Relaxed structures: BaLaAl2O6

In BaLaAl2O6, a fraction x of the Ba atoms was replaced by Sr. Every composition used one cell of 20 atoms with 2 of these sites, and the atoms and the lattice relaxed.

BaLaAl2O6 (P4/mmm), relaxed in PBEsol (VASP):
{"group": "P4/mmm", "cell": {"a": 3.84, "c": 7.632}, "sites": [["Al", "2h", 0.5, 0.5, 0.2517], ["Ba", "1a", 0, 0, 0], ["La", "1b", 0, 0, 0.5], ["O", "1c", 0.5, 0.5, 0], ["O", "1d", 0.5, 0.5, 0.5], ["O", "4i", 0, 0.5, 0.2661]]}

BaSrLa2Al4O12 (I4/mmm), relaxed in PBEsol (VASP):
{"group": "I4/mmm", "cell": {"a": 5.391, "c": 15.2}, "sites": [["Al", "8g", 0, 0.5, 0.1247], ["Ba", "2b", 0, 0, 0.5], ["La", "4e", 0, 0, 0.2489], ["O", "4c", 0, 0.5, 0], ["O", "4d", 0, 0.5, 0.25], ["O", "16m", 0.2477, 0.2477, 0.1312], ["Sr", "2a", 0, 0, 0]]}

SrLaAl2O6 (P4/mmm), relaxed in r2SCAN (VASP):
{"group": "P4/mmm", "cell": {"a": 3.795, "c": 7.58}, "sites": [["Al", "2h", 0.5, 0.5, 0.2463], ["La", "1b", 0, 0, 0.5], ["O", "1c", 0.5, 0.5, 0], ["O", "1d", 0.5, 0.5, 0.5], ["O", "4i", 0, 0.5, 0.2577], ["Sr", "1a", 0, 0, 0]]}

SrLaAl2O6 (P4/mmm), relaxed in PBEsol (VASP):
{"group": "P4/mmm", "cell": {"a": 3.785, "c": 7.561}, "sites": [["Al", "2h", 0.5, 0.5, 0.2469], ["La", "1b", 0, 0, 0.5], ["O", "1c", 0.5, 0.5, 0], ["O", "1d", 0.5, 0.5, 0.5], ["O", "4i", 0, 0.5, 0.2586], ["Sr", "1a", 0, 0, 0]]}
